Relaxed structures: Im-3m W(110) on Fm-3m CaSe(100)

12 cells of W(110) on 5 of CaSe(100), with [001] along [01-3]; the film is strained by +4.8% and −1.2% in the plane and −1.1% along its normal. The learned potential PET-MAD placed the film on the substrate, for up to three pairs of terminations. DFT then relaxed up to 6 Å on each side of the interface, with the rest of the substrate held and the rest of the film rigid, and the same atoms of each slab alone.

The interface (Ca35Se35W72), relaxed in r2SCAN+rVV10:
142
Lattice="4.1864 8.3727 0 -8.3727 4.1864 0 0 0 44.8" pbc="T T F"
Se -2.093 2.092 6.687
Se -6.279 6.279 6.687
Se -2.093 6.279 6.687
Se 2.094 6.279 6.687
Se -2.093 10.465 6.687
Ca -8.372 4.185 6.799
Ca -4.186 4.185 6.799
Ca 0.001 4.185 6.799
Ca -4.186 8.372 6.799
Ca 0.001 8.372 6.799
Ca -2.093 2.093 9.652
Se -4.188 4.186 9.693
Se -0.002 4.186 9.693
Ca -6.279 6.279 9.652
Ca -2.093 6.279 9.652
Ca 2.094 6.279 9.652
Se -4.188 8.372 9.693
Se -0.002 8.372 9.693
Se 4.185 8.372 9.693
Ca -2.093 10.466 9.652
Ca 0 0 12.631
Se -2.093 2.093 12.631
Ca -4.186 4.186 12.631
Ca 0 4.186 12.631
Se -6.279 6.279 12.631
Se -2.093 6.28 12.631
Se 2.093 6.279 12.631
Ca -4.186 8.373 12.631
Ca 0 8.373 12.631
Se -2.093 10.466 12.631
Se 0 0 15.591
Ca -2.093 2.093 15.591
Se -4.186 4.186 15.591
Se 0 4.186 15.591
Ca -6.279 6.279 15.591
Ca -2.093 6.28 15.591
Ca 2.093 6.279 15.591
Se -4.186 8.373 15.591
Se 0 8.373 15.591
Ca -2.093 10.466 15.591
Ca 0 0 18.552
Se -2.093 2.093 18.552
Ca -4.186 4.186 18.552
Ca 0 4.186 18.552
Se -6.279 6.279 18.552
Se -2.093 6.28 18.552
Se 2.093 6.279 18.552
Ca -4.186 8.373 18.552
Ca 0 8.373 18.552
Se -2.093 10.466 18.552
Se 0 0 21.45
Ca -2.086 2.086 21.494
Se -4.169 4.152 21.518
Se -0.032 4.178 21.502
Ca -6.277 6.281 21.493
Ca -2.093 6.28 21.543
Ca 2.091 6.279 21.493
Se -4.154 8.382 21.501
Se -0.018 8.407 21.518
Ca -2.101 10.474 21.494
Se -6.322 6.235 24.328
Se 2.138 6.327 24.329
Ca -0.001 0.002 24.352
Ca 0.048 4.21 24.45
Ca -4.176 4.303 24.444
Ca -0.01 8.26 24.445
Ca -4.233 8.35 24.448
Se -2.093 6.281 24.634
Se -2.113 2.035 24.97
Se -2.075 10.53 24.97
W -6.29 5.825 27.052
W 2.101 6.745 27.053
W -0.642 1.214 27.203
W -4.944 3.311 27.243
W -2.117 3.635 27.221
W -3.485 6.144 27.169
W -0.702 6.426 27.169
W -2.071 8.935 27.22
W 0.757 9.259 27.242
W -3.545 11.357 27.203
W 0.698 4.031 27.331
W -4.885 8.54 27.331
W -6.984 4.365 29.334
W -4.199 4.726 29.331
W 0.012 7.845 29.331
W 2.796 8.206 29.334
W -2.797 2.288 29.366
W 0.009 2.616 29.372
W -1.409 5.073 29.359
W 1.384 5.433 29.371
W -5.571 7.138 29.37
W -2.778 7.497 29.359
W -4.196 9.955 29.372
W -1.389 10.283 29.366
W -0.703 1.222 31.563
W -4.881 3.324 31.57
W -2.097 3.673 31.564
W 0.7 4.02 31.574
W -6.277 5.752 31.566
W -3.49 6.112 31.568
W -0.697 6.458 31.568
W 2.089 6.818 31.566
W -4.887 8.551 31.574
W -2.091 8.898 31.564
W 0.694 9.247 31.57
W -3.484 11.348 31.563
W -2.791 2.274 33.777
W 0 2.622 33.777
W -6.978 4.367 33.777
W -4.187 4.716 33.777
W -1.396 5.064 33.777
W 1.395 5.413 33.777
W -5.582 7.158 33.777
W -2.791 7.507 33.777
W 0 7.855 33.777
W 2.791 8.204 33.777
W -4.187 9.949 33.777
W -1.396 10.297 33.777
W -0.698 1.228 35.985
W -4.885 3.321 35.985
W -2.094 3.67 35.985
W 0.697 4.019 35.985
W -6.28 5.763 35.985
W -3.489 6.112 35.985
W -0.698 6.461 35.985
W 2.092 6.81 35.985
W -4.885 8.554 35.985
W -2.094 8.903 35.985
W 0.697 9.252 35.985
W -3.489 11.345 35.985
W -2.792 2.275 38.104
W -0.001 2.624 38.104
W -6.979 4.369 38.104
W -4.188 4.718 38.104
W -1.397 5.066 38.104
W 1.394 5.415 38.104
W -5.583 7.16 38.104
W -2.792 7.508 38.104
W -0.001 7.857 38.104
W 2.79 8.206 38.104
W -4.188 9.95 38.104
W -1.397 10.299 38.104

The strained slab of Im-3m W(110) alone (W72), relaxed in r2SCAN+rVV10:
72
Lattice="4.1864 8.3727 0 -8.3727 4.1864 0 0 0 24" pbc="T T F"
W -0.696 1.231 6.573
W -4.882 3.325 6.573
W -2.091 3.674 6.573
W 0.7 4.022 6.573
W -6.277 5.767 6.573
W -3.486 6.115 6.573
W -0.695 6.464 6.573
W 2.096 6.813 6.573
W -4.882 8.557 6.573
W -2.091 8.906 6.573
W 0.7 9.255 6.573
W -3.486 11.348 6.573
W -2.789 2.278 8.684
W 0.002 2.627 8.684
W -6.975 4.371 8.684
W -4.184 4.72 8.684
W -1.393 5.069 8.684
W 1.398 5.418 8.684
W -5.58 7.162 8.684
W -2.789 7.511 8.684
W 0.002 7.86 8.684
W 2.793 8.209 8.684
W -4.184 9.953 8.684
W -1.393 10.302 8.684
W -0.695 1.231 10.901
W -4.882 3.324 10.901
W -2.091 3.673 10.901
W 0.7 4.022 10.901
W -6.277 5.767 10.901
W -3.486 6.115 10.901
W -0.695 6.464 10.901
W 2.096 6.813 10.901
W -4.882 8.557 10.901
W -2.091 8.906 10.901
W 0.7 9.255 10.901
W -3.486 11.348 10.901
W -2.788 2.278 13.109
W 0.003 2.627 13.109
W -6.975 4.371 13.109
W -4.184 4.72 13.109
W -1.393 5.069 13.109
W 1.398 5.418 13.109
W -5.579 7.162 13.109
W -2.788 7.511 13.109
W 0.003 7.86 13.109
W 2.793 8.209 13.109
W -4.184 9.953 13.109
W -1.393 10.302 13.109
W -0.695 1.232 15.317
W -4.882 3.325 15.317
W -2.091 3.674 15.317
W 0.7 4.023 15.317
W -6.277 5.767 15.317
W -3.486 6.116 15.317
W -0.695 6.465 15.317
W 2.095 6.814 15.317
W -4.882 8.558 15.317
W -2.091 8.907 15.317
W 0.7 9.256 15.317
W -3.486 11.349 15.317
W -2.789 2.28 17.436
W 0.002 2.628 17.436
W -6.976 4.373 17.436
W -4.185 4.722 17.436
W -1.394 5.071 17.436
W 1.397 5.419 17.436
W -5.58 7.164 17.436
W -2.789 7.513 17.436
W 0.002 7.861 17.436
W 2.793 8.21 17.436
W -4.185 9.955 17.436
W -1.394 10.303 17.436
